Relaxed crystal structures

ZnFe2O4 (I-42d), relaxed in r2SCAN+U:
{"group": "I-42d", "cell": {"a": 7, "c": 7.064}, "sites": [["Zn", "4b", 0, 0, 0.5], ["Fe", "8d", 0.1231, 0.25, 0.125], ["O", "16e", 0.2714, 0.4709, 0.1564]]}

Fe2O3 (Cmce), relaxed in r2SCAN+U:
{"group": "Cmce", "cell": {"a": 8.793, "b": 5.208, "c": 9.636}, "sites": [["Fe", "8d", 0.3265, 0, 0], ["Fe", "8f", 0, -0.0016, 0.1783], ["O", "8f", 0, 0.363, 0.132], ["O", "16g", 0.1653, 0.8246, 0.1068]]}

Fe2O3 (C2), relaxed in r2SCAN+U:
{"group": "C2", "cell": {"a": 8.748, "b": 5.102, "c": 12.442, "beta": 109.36}, "sites": [["Fe", "4c", 0.3677, 0, 0.0701], ["Fe", "4c", 0.0571, -0.0022, 0.1235], ["Fe", "4c", 0.2976, 0.5055, 0.2765], ["Fe", "4c", 0.4723, 0.0037, 0.3109], ["Fe", "4c", 0.2008, -0.0051, 0.4424], ["O", "2a", 0, 0.3023, 0], ["O", "4c", 0.153, 0.8469, 0.0001], ["O", "4c", 0.4252, 0.6944, 0.1961], ["O", "4c", 0.2682, 0.1596, 0.195], ["O", "4c", 0.578, 0.1475, 0.1935], ["O", "4c", 0.3409, 0.8195, 0.3829], ["O", "4c", 0.5024, 0.3402, 0.3822], ["O", "4c", 0.1934, 0.3559, 0.4021]]}

Fe2O3 (C2), relaxed in r2SCAN+U:
{"group": "C2", "cell": {"a": 8.732, "b": 5.14, "c": 7.198, "beta": 98.97}, "sites": [["Fe", "4c", 0.8516, 0.5055, 0.133], ["Fe", "4c", 0.0177, 0.0044, 0.1945], ["Fe", "4c", 0.7122, 0.9995, 0.4074], ["O", "2a", 0, 0.6983, 0], ["O", "4c", 0.1576, 0.1564, -0.003], ["O", "4c", 0.8698, 0.818, 0.3147], ["O", "4c", 0.0308, 0.342, 0.3077], ["O", "4c", 0.7172, 0.3612, 0.3361]]}

Fe2O3 (C2), relaxed in r2SCAN+U:
{"group": "C2", "cell": {"a": 8.752, "b": 5.1, "c": 16.383, "beta": 96.29}, "sites": [["Fe", "4c", 0.6769, -0.0007, 0.0512], ["Fe", "4c", 0.0191, 0, 0.089], ["Fe", "4c", 0.372, 0.0001, 0.192], ["Fe", "4c", 0.7148, 0.9979, 0.2287], ["Fe", "4c", 0.5696, 0.5042, 0.3391], ["Fe", "4c", 0.4151, 0.0022, 0.3654], ["Fe", "4c", 0.7693, 0.9964, 0.4598], ["O", "2a", 0, 0.6971, 0], ["O", "4c", 0.1516, 0.151, 0.0002], ["O", "4c", 0.6954, 0.3041, 0.1399], ["O", "4c", 0.543, 0.8453, 0.1405], ["O", "4c", 0.8496, 0.8482, 0.1407], ["O", "4c", 0.3918, 0.6948, 0.282], ["O", "4c", 0.5478, 0.1584, 0.2811], ["O", "4c", 0.2374, 0.1479, 0.2799], ["O", "4c", 0.5916, 0.8183, 0.4176], ["O", "4c", 0.4289, 0.3408, 0.4159], ["O", "4c", 0.7481, 0.3594, 0.4284]]}

ZnFe2O4 (P4122), relaxed in r2SCAN+U:
{"group": "P4_122", "cell": {"a": 5.957, "c": 8.393}, "sites": [["Zn", "4a", 0, 0.2442, 0], ["Fe", "4b", 0.5, 0.2447, 0], ["Fe", "4c", 0.2522, 0.2522, 0.375], ["O", "8d", 0.9876, 0.7409, 0.25], ["O", "8d", 0.5097, 0.2588, 0.2404]]}
